Relaxed structures from a DFT study of the etch step (*Si)2(*SiH)Si(CH3) + HCl(g) → (*Si)2SiCl(CH3) + *SiH2 (HCl breaking the Si-Si dimer bond) on Si(100)-(2×1), with one H on each dimer atom

They can include metastable forms, forms that only their symmetry keeps from distorting, and reference structures, such as a clean host or a free molecule. Many lattices were held, and may come from another functional. Learned potentials proposed many of the starting structures, and made any amorphous part.

A slab (1 C, 1 Cl, 27 H and 56 Si atoms), relaxed in r2SCAN+rVV10 with the first 32 atoms held:
85
Lattice="10.8715 0 0 0 10.8715 0 0 0 27.5" pbc="T T F"
H 0.806 0.806 6.005
H 6.239 0.804 6
H 1.912 1.912 6.005
H 7.35 1.914 6
H 3.524 3.524 6.005
H 8.957 3.522 6
H 4.63 4.63 6.005
H 10.068 4.632 6
H 0.804 6.239 6
H 6.242 6.242 6.005
H 7.348 7.348 6.005
H 1.914 7.35 6
H 3.522 8.957 6
H 8.959 8.959 6.005
H 4.632 10.068 6
H 10.066 10.066 6.005
Si 0 0 6.928
Si 5.436 0 6.928
Si 2.718 2.718 6.928
Si 8.154 2.718 6.928
Si 0 5.436 6.928
Si 5.436 5.436 6.928
Si 2.718 8.154 6.928
Si 8.154 8.154 6.928
Si 4.077 1.359 8.287
Si 9.513 1.359 8.287
Si 1.359 4.077 8.287
Si 6.795 4.077 8.287
Si 4.077 6.795 8.287
Si 9.513 6.795 8.287
Si 1.359 9.513 8.287
Si 6.795 9.513 8.287
Si 8.131 0.023 9.641
Si 5.46 2.694 9.641
Si 10.847 2.741 9.642
Si 8.176 5.413 9.642
Si 2.695 5.459 9.641
Si 0.024 8.131 9.642
Si 5.413 8.177 9.642
Si 2.741 10.848 9.641
Si 1.357 1.357 10.912
Si 4.079 4.077 10.912
Si 6.794 6.795 10.916
Si 9.512 9.513 10.913
Si 6.795 1.359 11.081
Si 9.511 4.077 11.082
Si 1.362 6.796 11.08
Si 4.078 9.514 11.082
Si 0 0 12.227
Si 2.718 2.717 12.222
Si 5.435 5.435 12.231
Si 8.153 8.156 12.227
Si 5.44 -0.001 12.484
Si 8.152 2.717 12.484
Si 0.003 5.435 12.478
Si 2.723 8.152 12.483
Si 9.59 1.281 13.72
Si 3.995 1.432 13.716
Si 1.444 4.002 13.711
Si 6.72 4.156 13.725
Si 4.151 6.709 13.726
Si 9.437 6.872 13.713
Si 6.871 9.431 13.726
Si 1.283 9.589 13.717
Si 2.206 0.508 14.937
Si 0.508 2.215 14.932
Si 4.906 3.241 14.919
Si 7.655 5.944 14.941
Si 5.944 7.639 14.946
Si 10.365 8.66 14.934
Si 8.663 10.363 14.939
Si 3.196 4.949 14.973
H 2.584 0.129 16.33
H 0.129 2.593 16.327
H 5.289 2.823 16.314
H 8.056 5.565 16.326
H 5.572 8.021 16.34
H 10.742 8.282 16.329
H 8.295 10.738 16.336
H 1.816 6.153 16.63
C 2.651 5.45 16.705
H 2.315 4.584 17.281
H 3.463 5.933 17.252
H 5.696 4.036 17.64
Cl 5.89 4.926 18.55

A slab (1 C, 1 Cl, 27 H and 56 Si atoms), relaxed in r2SCAN+rVV10 with the first 32 atoms held:
85
Lattice="10.8715 0 0 0 10.8715 0 0 0 27.5" pbc="T T F"
H 0.806 0.806 6.005
H 6.239 0.804 6
H 1.912 1.912 6.005
H 7.35 1.914 6
H 3.524 3.524 6.005
H 8.957 3.522 6
H 4.63 4.63 6.005
H 10.068 4.632 6
H 0.804 6.239 6
H 6.242 6.242 6.005
H 7.348 7.348 6.005
H 1.914 7.35 6
H 3.522 8.957 6
H 8.959 8.959 6.005
H 4.632 10.068 6
H 10.066 10.066 6.005
Si 0 0 6.928
Si 5.436 0 6.928
Si 2.718 2.718 6.928
Si 8.154 2.718 6.928
Si 0 5.436 6.928
Si 5.436 5.436 6.928
Si 2.718 8.154 6.928
Si 8.154 8.154 6.928
Si 4.077 1.359 8.287
Si 9.513 1.359 8.287
Si 1.359 4.077 8.287
Si 6.795 4.077 8.287
Si 4.077 6.795 8.287
Si 9.513 6.795 8.287
Si 1.359 9.513 8.287
Si 6.795 9.513 8.287
Si 8.127 0.027 9.643
Si 0.002 2.735 9.641
Si 5.462 2.694 9.644
Si 8.16 5.421 9.643
Si 2.693 5.461 9.647
Si 0.02 8.132 9.639
Si 5.421 8.148 9.642
Si 2.734 10.864 9.635
Si 4.079 4.077 10.919
Si 9.509 9.513 10.911
Si 1.395 1.383 10.954
Si 9.532 4.092 11.033
Si 6.76 6.753 10.968
Si 4.067 9.501 11.022
Si 6.795 1.363 11.087
Si 1.353 6.8 11.082
Si 0.003 0.013 12.217
Si 8.142 8.146 12.219
Si 2.773 2.747 12.298
Si 5.379 5.388 12.325
Si 8.192 2.761 12.427
Si 2.708 8.193 12.449
Si 5.4 10.831 12.424
Si 10.853 5.441 12.47
Si 9.592 1.313 13.68
Si 4.031 1.376 13.74
Si 1.415 4.015 13.728
Si 6.77 4.123 13.749
Si 4.096 6.777 13.74
Si 9.42 6.885 13.725
Si 6.842 9.429 13.681
Si 1.269 9.607 13.716
H 6.845 1.297 14.713
Si 0.499 2.21 14.941
Si 5.804 2.344 14.942
Si 5.931 7.66 14.944
Si 10.302 8.734 14.905
Si 8.614 10.412 14.87
Si 2.204 0.506 14.954
Si 7.639 5.954 14.959
Si 2.689 5.452 15.083
H 0.594 6.548 15.832
H 0.104 2.586 16.331
C 1.545 6.286 16.295
H 5.574 8.063 16.336
H 10.6 8.461 16.338
H 8.264 10.765 16.277
H 2.56 0.118 16.35
H 5.709 2.413 16.418
Cl 3.964 4.42 16.375
H 8.024 5.604 16.358
H 1.977 7.185 16.743
H 1.34 5.564 17.091

A slab (1 C, 1 Cl, 27 H and 56 Si atoms), relaxed in r2SCAN+rVV10 with the first 32 atoms held:
85
Lattice="10.8715 0 0 0 10.8715 0 0 0 27.5" pbc="T T F"
H 0.806 0.806 6.005
H 6.239 0.804 6
H 1.912 1.912 6.005
H 7.35 1.914 6
H 3.524 3.524 6.005
H 8.957 3.522 6
H 4.63 4.63 6.005
H 10.068 4.632 6
H 0.804 6.239 6
H 6.242 6.242 6.005
H 7.348 7.348 6.005
H 1.914 7.35 6
H 3.522 8.957 6
H 8.959 8.959 6.005
H 4.632 10.068 6
H 10.066 10.066 6.005
Si 0 0 6.928
Si 5.436 0 6.928
Si 2.718 2.718 6.928
Si 8.154 2.718 6.928
Si 0 5.436 6.928
Si 5.436 5.436 6.928
Si 2.718 8.154 6.928
Si 8.154 8.154 6.928
Si 4.077 1.359 8.287
Si 9.513 1.359 8.287
Si 1.359 4.077 8.287
Si 6.795 4.077 8.287
Si 4.077 6.795 8.287
Si 9.513 6.795 8.287
Si 1.359 9.513 8.287
Si 6.795 9.513 8.287
Si 8.13 0.024 9.641
Si 5.46 2.694 9.641
Si 10.848 2.741 9.641
Si 8.176 5.412 9.641
Si 2.695 5.459 9.642
Si 0.024 8.13 9.641
Si 5.412 8.177 9.642
Si 2.742 10.847 9.641
Si 1.359 1.358 10.911
Si 4.079 4.077 10.912
Si 6.794 6.794 10.914
Si 9.512 9.512 10.912
Si 6.795 1.358 11.082
Si 9.511 4.076 11.081
Si 1.36 6.796 11.081
Si 4.077 9.512 11.082
Si 2.718 2.717 12.221
Si 5.435 5.435 12.23
Si 8.153 8.154 12.225
Si 0.001 10.87 12.226
Si 8.154 2.716 12.483
Si 0.001 5.434 12.477
Si 2.722 8.152 12.483
Si 5.439 10.868 12.482
Si 9.591 1.279 13.719
Si 3.996 1.431 13.713
Si 1.444 4.003 13.71
Si 6.721 4.156 13.722
Si 4.15 6.709 13.724
Si 9.437 6.87 13.713
Si 6.872 9.43 13.723
Si 1.283 9.589 13.719
Si 2.207 0.509 14.936
Si 0.509 2.215 14.929
Si 4.907 3.24 14.913
Si 7.653 5.943 14.939
Si 5.943 7.64 14.943
Si 10.364 8.659 14.934
Si 8.662 10.363 14.938
Si 3.198 4.948 14.971
H 2.587 0.134 16.33
H 0.131 2.59 16.325
H 5.291 2.822 16.306
H 8.049 5.565 16.325
H 5.57 8.019 16.337
H 10.741 8.281 16.329
H 8.29 10.738 16.334
H 1.856 6.181 16.646
C 2.664 5.445 16.707
H 2.296 4.581 17.267
H 3.493 5.887 17.265
H 5.697 4.025 17.642
Cl 5.9 4.883 18.58

A slab (1 C, 1 Cl, 27 H and 56 Si atoms), relaxed in r2SCAN+rVV10 with the first 32 atoms held:
85
Lattice="10.8715 0 0 0 10.8715 0 0 0 27.5" pbc="T T F"
H 0.806 0.806 6.005
H 6.239 0.804 6
H 1.912 1.912 6.005
H 7.35 1.914 6
H 3.524 3.524 6.005
H 8.957 3.522 6
H 4.63 4.63 6.005
H 10.068 4.632 6
H 0.804 6.239 6
H 6.242 6.242 6.005
H 7.348 7.348 6.005
H 1.914 7.35 6
H 3.522 8.957 6
H 8.959 8.959 6.005
H 4.632 10.068 6
H 10.066 10.066 6.005
Si 0 0 6.928
Si 5.436 0 6.928
Si 2.718 2.718 6.928
Si 8.154 2.718 6.928
Si 0 5.436 6.928
Si 5.436 5.436 6.928
Si 2.718 8.154 6.928
Si 8.154 8.154 6.928
Si 4.077 1.359 8.287
Si 9.513 1.359 8.287
Si 1.359 4.077 8.287
Si 6.795 4.077 8.287
Si 4.077 6.795 8.287
Si 9.513 6.795 8.287
Si 1.359 9.513 8.287
Si 6.795 9.513 8.287
Si 8.131 0.023 9.642
Si 5.46 2.694 9.64
Si 10.848 2.742 9.641
Si 8.177 5.412 9.641
Si 2.694 5.46 9.641
Si 0.023 8.13 9.642
Si 5.413 8.177 9.641
Si 2.742 10.848 9.641
Si 1.359 1.358 10.911
Si 4.078 4.076 10.91
Si 6.795 6.795 10.912
Si 9.512 9.512 10.914
Si 6.795 1.358 11.081
Si 9.512 4.077 11.081
Si 1.358 6.795 11.082
Si 4.077 9.512 11.081
Si 0.001 -0.001 12.227
Si 2.718 2.719 12.222
Si 5.435 5.435 12.224
Si 8.154 8.152 12.228
Si 8.155 2.716 12.481
Si 0 5.434 12.481
Si 2.72 8.152 12.482
Si 5.438 10.869 12.48
Si 9.592 1.281 13.719
Si 3.997 1.431 13.711
Si 1.445 4.004 13.716
Si 6.72 4.156 13.714
Si 4.149 6.708 13.718
Si 9.435 6.869 13.721
Si 6.872 9.433 13.721
Si 1.283 9.589 13.72
Si 2.21 0.509 14.936
Si 0.51 2.214 14.932
Si 4.912 3.239 14.909
Si 7.643 5.943 14.939
Si 5.938 7.643 14.934
Si 10.363 8.661 14.937
Si 8.661 10.364 14.938
Si 3.204 4.948 14.972
H 2.591 0.135 16.331
H 0.133 2.587 16.328
H 5.321 2.822 16.292
H 8.016 5.561 16.334
H 5.564 8.021 16.329
H 10.741 8.286 16.332
H 8.286 10.741 16.333
C 2.694 5.453 16.712
H 1.916 6.221 16.661
H 2.296 4.601 17.271
H 3.54 5.859 17.271
H 5.064 3.342 17.997
Cl 4.913 3.685 19.228

A slab (1 C, 1 Cl, 27 H and 56 Si atoms), relaxed in r2SCAN+rVV10 with the first 32 atoms held:
85
Lattice="10.8715 0 0 0 10.8715 0 0 0 27.5" pbc="T T F"
H 0.806 0.806 6.005
H 6.239 0.804 6
H 1.912 1.912 6.005
H 7.35 1.914 6
H 3.524 3.524 6.005
H 8.957 3.522 6
H 4.63 4.63 6.005
H 10.068 4.632 6
H 0.804 6.239 6
H 6.242 6.242 6.005
H 7.348 7.348 6.005
H 1.914 7.35 6
H 3.522 8.957 6
H 8.959 8.959 6.005
H 4.632 10.068 6
H 10.066 10.066 6.005
Si 0 0 6.928
Si 5.436 0 6.928
Si 2.718 2.718 6.928
Si 8.154 2.718 6.928
Si 0 5.436 6.928
Si 5.436 5.436 6.928
Si 2.718 8.154 6.928
Si 8.154 8.154 6.928
Si 4.077 1.359 8.287
Si 9.513 1.359 8.287
Si 1.359 4.077 8.287
Si 6.795 4.077 8.287
Si 4.077 6.795 8.287
Si 9.513 6.795 8.287
Si 1.359 9.513 8.287
Si 6.795 9.513 8.287
Si 8.127 0.027 9.642
Si 0.005 2.732 9.642
Si 5.459 2.693 9.644
Si 8.162 5.42 9.634
Si 2.692 5.462 9.647
Si 0.021 8.133 9.64
Si 5.419 8.151 9.642
Si 2.733 10.865 9.642
Si 4.077 4.076 10.918
Si 9.512 9.516 10.91
Si 1.4 1.392 10.967
Si 9.524 4.088 11.022
Si 6.771 6.758 10.954
Si 4.062 9.495 11.032
Si 6.791 1.361 11.086
Si 1.355 6.803 11.083
Si 0.008 0.011 12.219
Si 8.142 8.149 12.216
Si 2.767 2.772 12.322
Si 5.405 5.382 12.299
Si 8.194 2.755 12.424
Si 10.836 5.445 12.449
Si 5.394 10.834 12.427
Si 2.713 8.176 12.471
Si 9.594 1.311 13.679
Si 4.031 1.384 13.749
Si 1.378 4.05 13.736
Si 6.777 4.123 13.74
Si 4.137 6.741 13.729
Si 9.421 6.883 13.716
Si 6.839 9.431 13.678
Si 1.267 9.606 13.726
H 6.857 1.309 14.716
Si 0.492 2.221 14.942
Si 5.809 2.35 14.942
Si 5.944 7.654 14.941
Si 10.286 8.727 14.905
Si 8.609 10.413 14.868
Si 2.199 0.516 14.958
Si 7.648 5.949 14.953
Si 2.702 5.457 15.076
H 1.533 7.517 15.779
H 0.09 2.58 16.335
H 8.037 5.593 16.35
C 1.834 6.592 16.268
H 5.573 8.047 16.333
H 10.557 8.432 16.339
H 8.258 10.765 16.275
H 2.548 0.133 16.358
H 5.737 2.445 16.417
Cl 3.742 4.204 16.381
H 0.956 6.135 16.731
H 2.548 6.852 17.055

A slab (1 C, 1 Cl, 27 H and 56 Si atoms), relaxed in r2SCAN+rVV10 with the first 32 atoms held:
85
Lattice="10.8715 0 0 0 10.8715 0 0 0 27.5" pbc="T T F"
H 0.806 0.806 6.005
H 6.239 0.804 6
H 1.912 1.912 6.005
H 7.35 1.914 6
H 3.524 3.524 6.005
H 8.957 3.522 6
H 4.63 4.63 6.005
H 10.068 4.632 6
H 0.804 6.239 6
H 6.242 6.242 6.005
H 7.348 7.348 6.005
H 1.914 7.35 6
H 3.522 8.957 6
H 8.959 8.959 6.005
H 4.632 10.068 6
H 10.066 10.066 6.005
Si 0 0 6.928
Si 5.436 0 6.928
Si 2.718 2.718 6.928
Si 8.154 2.718 6.928
Si 0 5.436 6.928
Si 5.436 5.436 6.928
Si 2.718 8.154 6.928
Si 8.154 8.154 6.928
Si 4.077 1.359 8.287
Si 9.513 1.359 8.287
Si 1.359 4.077 8.287
Si 6.795 4.077 8.287
Si 4.077 6.795 8.287
Si 9.513 6.795 8.287
Si 1.359 9.513 8.287
Si 6.795 9.513 8.287
Si 8.126 0.027 9.642
Si 0.003 2.735 9.642
Si 5.461 2.694 9.644
Si 8.16 5.421 9.642
Si 2.692 5.462 9.647
Si 0.021 8.132 9.64
Si 5.421 8.149 9.642
Si 2.734 10.863 9.635
Si 4.078 4.077 10.918
Si 9.509 9.514 10.91
Si 1.395 1.383 10.954
Si 9.53 4.092 11.032
Si 6.762 6.753 10.966
Si 4.066 9.5 11.023
Si 6.794 1.363 11.086
Si 1.352 6.8 11.084
Si 0.003 0.013 12.216
Si 8.141 8.147 12.218
Si 2.772 2.749 12.299
Si 5.382 5.387 12.321
Si 8.191 2.761 12.427
Si 5.399 10.832 12.423
Si 10.85 5.441 12.469
Si 2.708 8.19 12.452
Si 9.591 1.314 13.678
Si 4.03 1.376 13.74
Si 1.411 4.016 13.728
Si 6.769 4.123 13.749
Si 4.102 6.773 13.738
Si 9.418 6.887 13.724
Si 6.84 9.43 13.678
Si 1.268 9.606 13.717
H 6.844 1.299 14.719
Si 0.498 2.21 14.941
Si 5.801 2.345 14.942
Si 5.931 7.66 14.943
Si 10.294 8.74 14.904
Si 8.609 10.417 14.867
Si 2.202 0.506 14.953
Si 7.638 5.954 14.958
Si 2.695 5.448 15.078
H 0.644 6.641 15.751
H 0.105 2.58 16.333
C 1.558 6.331 16.256
H 5.574 8.061 16.336
H 10.588 8.472 16.339
H 8.26 10.767 16.275
H 2.557 0.117 16.35
H 5.704 2.42 16.417
Cl 3.932 4.406 16.397
H 8.023 5.605 16.357
H 2.021 7.206 16.718
H 1.276 5.627 17.045

A slab (1 C, 1 Cl, 27 H and 56 Si atoms), relaxed in r2SCAN+rVV10 with the first 32 atoms held:
85
Lattice="10.8715 0 0 0 10.8715 0 0 0 27.5" pbc="T T F"
H 0.806 0.806 6.006
H 6.239 0.804 6
H 1.912 1.912 6.006
H 7.35 1.914 6
H 3.524 3.524 6.006
H 8.957 3.522 6
H 4.63 4.63 6.006
H 10.068 4.632 6
H 0.804 6.239 6
H 6.242 6.242 6.006
H 7.348 7.348 6.006
H 1.914 7.35 6
H 3.522 8.957 6
H 8.959 8.959 6.006
H 4.632 10.068 6
H 10.066 10.066 6.006
Si 0 0 6.928
Si 5.436 0 6.928
Si 2.718 2.718 6.928
Si 8.154 2.718 6.928
Si 0 5.436 6.928
Si 5.436 5.436 6.928
Si 2.718 8.154 6.928
Si 8.154 8.154 6.928
Si 4.077 1.359 8.287
Si 9.513 1.359 8.287
Si 1.359 4.077 8.287
Si 6.795 4.077 8.287
Si 4.077 6.795 8.287
Si 9.513 6.795 8.287
Si 1.359 9.513 8.287
Si 6.795 9.513 8.287
Si 8.127 0.027 9.643
Si 0.005 2.732 9.642
Si 5.46 2.693 9.644
Si 8.162 5.42 9.635
Si 2.693 5.461 9.648
Si 0.022 8.133 9.64
Si 5.42 8.151 9.642
Si 2.733 10.865 9.643
Si 4.077 4.076 10.919
Si 9.512 9.515 10.911
Si 1.401 1.392 10.968
Si 9.524 4.087 11.023
Si 6.77 6.757 10.956
Si 4.063 9.495 11.032
Si 6.792 1.36 11.087
Si 1.355 6.802 11.084
Si 0.008 0.011 12.219
Si 8.142 8.149 12.217
Si 2.768 2.772 12.323
Si 5.404 5.381 12.302
Si 8.194 2.754 12.425
Si 10.835 5.444 12.45
Si 5.394 10.833 12.428
Si 2.715 8.175 12.471
Si 9.595 1.31 13.681
Si 4.031 1.383 13.75
Si 1.378 4.051 13.737
Si 6.777 4.122 13.743
Si 4.135 6.741 13.734
Si 9.421 6.882 13.716
Si 6.84 9.431 13.68
Si 1.268 9.605 13.726
H 6.856 1.308 14.718
Si 0.493 2.221 14.943
Si 5.809 2.35 14.944
Si 5.943 7.653 14.943
Si 10.29 8.724 14.906
Si 8.611 10.41 14.87
Si 2.199 0.515 14.959
Si 7.649 5.949 14.955
Si 2.696 5.46 15.082
H 1.598 7.552 15.823
H 0.093 2.58 16.336
C 1.818 6.587 16.278
H 5.574 8.048 16.335
H 10.561 8.429 16.34
H 8.261 10.761 16.278
H 2.549 0.131 16.358
H 5.735 2.444 16.419
Cl 3.738 4.202 16.383
H 8.038 5.594 16.351
H 0.889 6.16 16.664
H 2.493 6.765 17.121
